Relaxed crystal structures

YFe2N2 (P-3m1), relaxed in r2SCAN:
{"group": "P-3m1", "cell": {"a": 3.416, "c": 5.891}, "sites": [["Y", "1a", 0, 0, 0], ["Fe", "2d", "1/3", "2/3", 0.6218], ["N", "2d", "1/3", "2/3", 0.2436]]}

YFe5Pt4 (Cmmm), relaxed in r2SCAN:
{"group": "Cmmm", "cell": {"a": 4.095, "b": 17.823, "c": 4.064}, "sites": [["Y", "2a", 0, 0, 0], ["Fe", "2c", 0.5, 0, 0.5], ["Fe", "4i", 0, 0.2089, 0], ["Fe", "4j", 0, 0.292, 0.5], ["Pt", "4i", 0, 0.3844, 0], ["Pt", "4j", 0, 0.1163, 0.5]]}

YFe4Rh2 (P42/mnm), relaxed in r2SCAN:
{"group": "P4_2/mnm", "cell": {"a": 7.226, "c": 4.176}, "sites": [["Y", "2a", 0, 0, 0], ["Fe", "8i", 0.1383, 0.5937, 0], ["Rh", "4f", 0.277, 0.277, 0]]}

Y3Fe7Ni2 (R-3m), relaxed in r2SCAN:
{"group": "R-3m", "cell": {"a": 5.112, "c": 24.62}, "sites": [["Y", "3a", 0, 0, 0], ["Y", "6c", 0, 0, 0.142], ["Fe", "3b", 0, 0, 0.5], ["Ni", "6c", 0, 0, 0.3322], ["Fe", "18h", 0.4992, 0.5008, 0.0813]]}

YFe4As2 (Pnnm), relaxed in r2SCAN:
{"group": "Pnnm", "cell": {"a": 6.926, "b": 7.661, "c": 3.994}, "sites": [["Y", "2a", 0, 0, 0], ["Fe", "4g", 0.1426, 0.3801, 0], ["Fe", "4g", 0.4407, 0.1516, 0], ["As", "4g", 0.2545, 0.6855, 0]]}

YFe4Pd2 (P42/mnm), relaxed in r2SCAN:
{"group": "P4_2/mnm", "cell": {"a": 7.244, "c": 4.254}, "sites": [["Y", "2a", 0, 0, 0], ["Fe", "8i", 0.1365, 0.5938, 0], ["Pd", "4f", 0.2802, 0.2802, 0]]}
